Relaxed structures: I4122 CdAs2(100) on P3221 SiO2(10-10)

2 cells of CdAs2(100) on 3 of SiO2(10-10), with [001] along [1-210]; the film is strained by +3.7% and +1.0% in the plane and −3.2% along its normal. The learned potential PET-MAD placed the film on the substrate, for up to three pairs of terminations. DFT then relaxed up to 6 Å on each side of the interface, with the rest of the substrate held and the rest of the film rigid, and the same atoms of each slab alone.

The interface (48 As, 24 Cd, 90 O and 45 Si atoms), relaxed in r2SCAN+rVV10:
207
Lattice="4.874 0 0 0 16.1483 0 0 0 60.48" pbc="T T F"
O 4.473 4.505 7.711
O 4.473 9.888 7.711
O 4.473 15.271 7.711
Si 4.843 3.753 8.962
Si 4.843 9.136 8.962
Si 4.843 14.519 8.962
O 4.135 2.419 9.504
O 4.135 7.802 9.504
O 4.135 13.184 9.504
O 1.075 4.196 10.058
O 1.075 9.578 10.058
O 1.075 14.961 10.058
O 2.128 1.178 10.648
O 2.128 6.56 10.648
O 2.128 11.943 10.648
Si 3.595 1.794 10.894
Si 3.595 7.177 10.894
Si 3.595 12.559 10.894
Si 1.16 5.38 11.17
Si 1.16 10.763 11.17
Si 1.16 16.146 11.17
O 4.555 0.599 11.4
O 4.555 5.982 11.4
O 4.555 11.364 11.4
O 3.562 2.972 11.996
O 3.562 8.355 11.996
O 3.562 13.738 11.996
O 1.696 4.76 12.553
O 1.696 10.143 12.553
O 1.696 15.526 12.553
Si 2.619 3.579 13.156
Si 2.619 8.961 13.156
Si 2.619 14.344 13.156
O 1.676 2.396 13.721
O 1.676 7.778 13.721
O 1.676 13.161 13.721
O 3.544 4.193 14.321
O 3.544 9.575 14.321
O 3.544 14.958 14.321
O 4.529 1.19 14.889
O 4.529 6.573 14.889
O 4.529 11.956 14.889
Si 1.132 1.794 15.115
Si 1.132 7.177 15.115
Si 1.132 12.56 15.115
Si 3.569 0 15.415
Si 3.569 5.383 15.415
Si 3.569 10.765 15.415
O 2.092 0.604 15.641
O 2.092 5.987 15.641
O 2.092 11.37 15.641
O 1.107 2.984 16.21
O 1.107 8.367 16.21
O 1.107 13.75 16.21
O 4.112 4.779 16.808
O 4.112 10.161 16.808
O 4.112 15.544 16.808
Si 0.173 3.588 17.376
Si 0.173 8.971 17.376
Si 0.173 14.354 17.376
O 4.112 2.398 17.944
O 4.112 7.781 17.944
O 4.112 13.164 17.944
O 1.107 4.193 18.542
O 1.107 9.575 18.542
O 1.107 14.958 18.542
O 2.092 1.19 19.11
O 2.092 6.573 19.11
O 2.092 11.956 19.11
Si 3.569 1.794 19.336
Si 3.569 7.177 19.336
Si 3.569 12.56 19.336
Si 1.132 0 19.636
Si 1.132 5.383 19.636
Si 1.132 10.765 19.636
O 4.529 0.604 19.862
O 4.529 5.987 19.862
O 4.529 11.37 19.862
O 3.544 2.984 20.431
O 3.544 8.367 20.431
O 3.544 13.75 20.431
O 1.675 4.779 21.029
O 1.675 10.161 21.029
O 1.675 15.544 21.029
Si 2.61 3.588 21.597
Si 2.61 8.971 21.597
Si 2.61 14.354 21.597
O 1.675 2.398 22.165
O 1.675 7.781 22.165
O 1.675 13.164 22.165
O 3.544 4.193 22.763
O 3.544 9.575 22.763
O 3.544 14.958 22.763
O 4.529 1.19 23.331
O 4.529 6.573 23.331
O 4.529 11.956 23.331
Si 1.132 1.794 23.557
Si 1.132 7.177 23.557
Si 1.132 12.56 23.557
Si 3.554 0.016 23.828
Si 3.596 5.347 23.891
Si 3.563 10.77 23.85
O 2.074 0.592 24.081
O 2.13 6.011 24.108
O 2.086 11.369 24.072
O 1.263 3.082 24.541
O 1.079 13.733 24.634
O 0.996 8.302 24.777
O 4.135 4.601 25.247
O 4.137 15.594 25.193
O 4.063 10.18 25.253
Si 0.376 3.54 25.81
Si 0.211 14.448 25.771
Si 0.021 8.964 25.924
O 4.83 2.075 26.398
O 3.863 7.82 26.442
O 4.054 13.412 26.467
O 1.357 15.137 26.66
O 1.228 4.281 26.984
O 0.748 9.718 27.2
O 1.819 12.084 27.391
O 3.694 0.183 27.721
Si 3.194 12.88 27.732
Si 4.779 1.378 27.876
O 1.831 6.678 27.913
Si 3.4 7.203 27.892
Si 2.267 15.618 27.891
O 4.202 5.777 28.038
Si 0.877 5.391 28.116
Si 0.77 11.061 28.133
O 4.202 11.793 28.401
O 1.309 0.668 28.51
O 2.711 14.199 28.598
O 4.409 2.521 28.885
O 3.718 8.241 29.024
Cd 2.652 2.538 29.99
As 1.038 4.427 30.353
As 1.537 10.817 30.411
Cd 3.012 8.522 30.965
As 2.311 12.998 31.381
As 2.204 5.91 31.827
As 4.595 2.849 31.883
As 4.806 10.119 32.07
As 3.551 11.93 33.18
As 3.398 4.313 33.365
Cd 0.615 13.859 33.483
Cd 0.415 6.182 33.747
Cd 1.671 2.069 33.8
Cd 1.738 10.15 34.019
As 3.431 8.039 34.236
As 3.47 16.084 34.154
As 4.66 1.412 35.721
As 2.225 6.566 35.716
As 4.66 9.486 35.721
As 2.225 14.64 35.716
As 1.004 8.024 37.244
As 1.004 16.098 37.244
Cd 2.817 1.967 37.656
Cd 4.059 6.013 37.653
Cd 2.817 10.041 37.656
Cd 4.059 14.087 37.653
As 1 3.992 38.056
As 1 12.066 38.056
As 4.662 2.529 39.585
As 2.223 5.449 39.59
As 4.662 10.603 39.585
As 2.223 13.523 39.59
As 3.441 3.986 41.114
As 3.441 12.061 41.114
Cd 1.622 1.976 41.522
Cd 0.38 6.004 41.525
Cd 1.622 10.05 41.522
Cd 0.38 14.078 41.525
As 3.438 8.029 41.926
As 3.438 16.103 41.926
As 4.66 1.412 43.459
As 2.225 6.566 43.454
As 4.66 9.486 43.459
As 2.225 14.64 43.454
As 1.004 8.024 44.983
As 1.004 16.098 44.983
Cd 2.817 1.967 45.395
Cd 4.059 6.013 45.391
Cd 2.817 10.041 45.395
Cd 4.059 14.087 45.391
As 1 3.992 45.795
As 1 12.066 45.795
As 4.662 2.529 47.324
As 2.223 5.449 47.329
As 4.662 10.603 47.324
As 2.223 13.523 47.329
As 3.439 3.988 48.838
As 3.439 12.062 48.838
Cd 0.301 6.09 49.112
Cd 0.301 14.165 49.112
Cd 1.601 2.006 49.356
Cd 1.601 10.08 49.356
As 3.527 0.056 49.759
As 3.527 8.13 49.759
As 2.158 6.593 51.14
As 2.158 14.667 51.14
As 4.73 1.538 51.324
As 4.73 9.612 51.324
Cd 4.158 6.529 52.735
Cd 4.158 14.603 52.735
As 1.224 0.113 52.772
As 1.224 8.187 52.772

The strained slab of I4122 CdAs2(100) alone (48 As and 24 Cd atoms), relaxed in r2SCAN+rVV10:
72
Lattice="4.874 0 0 0 16.1483 0 0 0 35.84" pbc="T T F"
Cd 2.735 2.606 6.705
As 0.752 4.192 6.679
Cd 2.735 10.68 6.706
As 0.752 12.266 6.682
As 2.188 5.591 8.113
As 2.188 13.667 8.114
As 4.729 2.539 8.297
As 4.728 10.612 8.298
As 3.365 4.081 9.707
As 3.365 12.156 9.707
Cd 0.412 6.069 10.047
Cd 0.412 14.143 10.047
Cd 1.709 2.084 10.37
Cd 1.709 10.158 10.371
As 3.44 8.032 10.578
As 3.44 16.106 10.578
As 4.659 1.414 12.112
As 2.224 6.568 12.107
As 4.659 9.489 12.112
As 2.224 14.643 12.107
As 1.002 8.026 13.636
As 1.002 16.1 13.636
Cd 2.816 1.969 14.048
Cd 4.058 6.016 14.044
Cd 2.816 10.043 14.048
Cd 4.058 14.09 14.044
As 0.999 3.994 14.448
As 0.999 12.068 14.448
As 4.66 2.531 15.977
As 2.222 5.451 15.982
As 4.66 10.605 15.977
As 2.222 13.525 15.982
As 3.439 3.989 17.505
As 3.439 12.063 17.505
Cd 1.621 1.978 17.914
Cd 0.379 6.006 17.917
Cd 1.621 10.053 17.914
Cd 0.379 14.081 17.917
As 3.436 8.031 18.317
As 3.436 16.105 18.317
As 2.224 6.568 19.846
As 2.224 14.643 19.846
As 4.659 1.414 19.851
As 4.659 9.489 19.851
As 1.002 8.026 21.374
As 1.002 16.1 21.374
Cd 2.816 1.969 21.786
Cd 4.058 6.016 21.783
Cd 2.816 10.043 21.786
Cd 4.058 14.09 21.783
As 0.999 3.994 22.186
As 0.999 12.068 22.186
As 4.66 2.531 23.715
As 2.222 5.451 23.72
As 4.66 10.605 23.715
As 2.222 13.525 23.72
As 3.438 3.991 25.23
As 3.438 12.065 25.23
Cd 0.299 6.093 25.504
Cd 0.299 14.167 25.504
Cd 1.6 2.009 25.747
Cd 1.6 10.083 25.747
As 3.525 0.059 26.151
As 3.525 8.133 26.151
As 2.157 6.596 27.531
As 2.157 14.67 27.531
As 4.729 1.54 27.715
As 4.729 9.614 27.715
Cd 4.156 6.531 29.127
Cd 4.156 14.605 29.127
As 1.223 0.116 29.163
As 1.223 8.19 29.163

The interface (48 As, 24 Cd, 90 O and 45 Si atoms), relaxed in r2SCAN+rVV10:
207
Lattice="4.874 0 0 0 16.1483 0 0 0 57.6" pbc="T T F"
O 0.984 3.945 6.716
O 0.984 9.328 6.716
O 0.984 14.711 6.716
O 2.753 0.761 6.955
O 2.753 6.143 6.955
O 2.753 11.526 6.955
Si 1.468 5.165 7.505
Si 1.468 10.547 7.505
Si 1.468 15.93 7.505
Si 3.839 1.584 7.723
Si 3.839 6.967 7.723
Si 3.839 12.349 7.723
O 0.406 1.032 7.812
O 0.406 6.415 7.812
O 0.406 11.797 7.812
O 3.558 2.802 8.668
O 3.558 8.185 8.668
O 3.558 13.568 8.668
O 1.97 4.863 9.07
O 1.97 10.246 9.07
O 1.97 15.629 9.07
Si 2.636 3.586 9.765
Si 2.636 8.969 9.765
Si 2.636 14.352 9.765
O 1.626 2.469 10.34
O 1.626 7.852 10.34
O 1.626 13.235 10.34
O 3.572 4.16 10.951
O 3.572 9.543 10.951
O 3.572 14.926 10.951
O 4.532 1.18 11.474
O 4.532 6.563 11.474
O 4.532 11.946 11.474
Si 1.129 1.802 11.719
Si 1.129 7.185 11.719
Si 1.129 12.568 11.719
Si 3.569 0 12.02
Si 3.569 5.383 12.02
Si 3.569 10.765 12.02
O 2.092 0.604 12.246
O 2.092 5.987 12.246
O 2.092 11.37 12.246
O 1.107 2.984 12.815
O 1.107 8.367 12.815
O 1.107 13.75 12.815
O 4.112 4.779 13.412
O 4.112 10.161 13.412
O 4.112 15.544 13.412
Si 0.173 3.588 13.981
Si 0.173 8.971 13.981
Si 0.173 14.354 13.981
O 4.112 2.398 14.549
O 4.112 7.781 14.549
O 4.112 13.164 14.549
O 1.107 4.193 15.147
O 1.107 9.575 15.147
O 1.107 14.958 15.147
O 2.092 1.19 15.715
O 2.092 6.573 15.715
O 2.092 11.956 15.715
Si 3.569 1.794 15.941
Si 3.569 7.177 15.941
Si 3.569 12.56 15.941
Si 1.132 0 16.241
Si 1.132 5.383 16.241
Si 1.132 10.765 16.241
O 4.529 0.604 16.467
O 4.529 5.987 16.467
O 4.529 11.37 16.467
O 3.544 2.984 17.036
O 3.544 8.367 17.036
O 3.544 13.75 17.036
O 1.675 4.779 17.633
O 1.675 10.161 17.633
O 1.675 15.544 17.633
Si 2.61 3.588 18.202
Si 2.61 8.971 18.202
Si 2.61 14.354 18.202
O 1.675 2.398 18.77
O 1.675 7.781 18.77
O 1.675 13.164 18.77
O 3.544 4.193 19.368
O 3.544 9.575 19.368
O 3.544 14.958 19.368
O 4.529 1.19 19.936
O 4.529 6.573 19.936
O 4.529 11.956 19.936
Si 1.132 1.794 20.162
Si 1.132 7.177 20.162
Si 1.132 12.56 20.162
Si 3.569 0 20.462
Si 3.569 5.383 20.462
Si 3.569 10.765 20.462
O 2.092 0.604 20.688
O 2.092 5.987 20.688
O 2.092 11.37 20.688
O 1.107 2.984 21.256
O 1.107 8.367 21.256
O 1.107 13.75 21.256
O 4.108 4.775 21.85
O 4.094 10.166 21.86
O 4.084 15.499 21.854
Si 0.202 3.617 22.439
Si 0.134 8.944 22.392
Si 0.203 14.368 22.442
O 4.051 7.757 22.915
O 4.239 13.073 23.006
O 4.177 2.434 23.067
O 1.159 4.31 23.54
O 1.038 9.555 23.581
O 1.083 15.011 23.622
O 2.013 11.947 23.865
O 2.161 1.182 24.195
O 2.052 6.709 24.276
Si 3.461 12.545 24.291
Si 3.569 7.228 24.369
Si 3.605 1.856 24.47
Si 1.12 10.808 24.584
Si 1.119 5.442 24.698
Si 1.163 0.046 24.759
O 4.495 6.021 24.879
O 4.331 11.143 24.901
O 4.578 0.678 25
O 3.739 8.491 25.378
O 3.386 13.671 25.405
O 3.516 3.092 25.509
O 1.911 10.285 25.887
O 1.603 4.817 26.087
Si 3.469 9.891 26.092
O 1.677 15.499 26.129
O 1.111 12.832 26.378
Si 2.17 13.996 26.49
Si 2.412 3.516 26.654
O 1.553 2.253 27.041
O 4.106 10.152 27.468
Cd 0.313 11.841 28.173
As 3.343 13.741 28.538
As 3.584 4.176 28.609
Cd 0.377 1.986 28.82
As 4.443 6.378 29.362
As 4.331 15.51 29.857
As 2.02 12.361 30.033
As 2.072 3.455 30.323
As 0.822 5.373 31.224
As 0.664 13.883 31.378
Cd 2.805 7.265 31.532
Cd 2.57 15.722 31.857
Cd 3.884 11.602 31.986
Cd 3.933 3.621 32.218
As 0.696 1.43 32.348
As 0.76 9.461 32.279
As 1.941 2.863 33.844
As 4.38 8.017 33.839
As 1.941 10.937 33.844
As 4.38 16.092 33.839
As 3.159 1.401 35.367
As 3.159 9.475 35.367
Cd 0.099 3.418 35.779
Cd 1.34 7.465 35.776
Cd 0.099 11.492 35.779
Cd 1.34 15.539 35.776
As 3.156 5.443 36.18
As 3.156 13.517 36.18
As 1.943 3.98 37.708
As 4.378 6.9 37.713
As 1.943 12.055 37.708
As 4.378 14.974 37.713
As 0.722 5.438 39.237
As 0.722 13.512 39.237
Cd 3.777 3.428 39.645
Cd 2.536 7.455 39.649
Cd 3.777 11.502 39.645
Cd 2.536 15.53 39.649
As 0.719 1.406 40.049
As 0.719 9.48 40.049
As 1.941 2.863 41.583
As 4.38 8.017 41.578
As 1.941 10.937 41.583
As 4.38 16.092 41.578
As 3.159 1.401 43.106
As 3.159 9.475 43.106
Cd 0.099 3.418 43.518
Cd 1.34 7.465 43.515
Cd 0.099 11.492 43.518
Cd 1.34 15.539 43.515
As 3.156 5.443 43.918
As 3.156 13.517 43.918
As 1.943 3.98 45.447
As 1.943 12.055 45.447
As 4.378 6.9 45.452
As 4.378 14.974 45.452
As 0.721 5.44 46.961
As 0.721 13.514 46.961
Cd 2.456 7.542 47.235
Cd 2.456 15.616 47.235
Cd 3.757 3.458 47.479
Cd 3.757 11.532 47.479
As 0.808 1.508 47.883
As 0.808 9.582 47.883
As 4.313 8.044 49.263
As 4.313 16.119 49.263
As 2.011 2.989 49.447
As 2.011 11.063 49.447
As 3.38 1.565 50.895
Cd 1.439 7.98 50.859
As 3.38 9.639 50.895
Cd 1.439 16.055 50.859
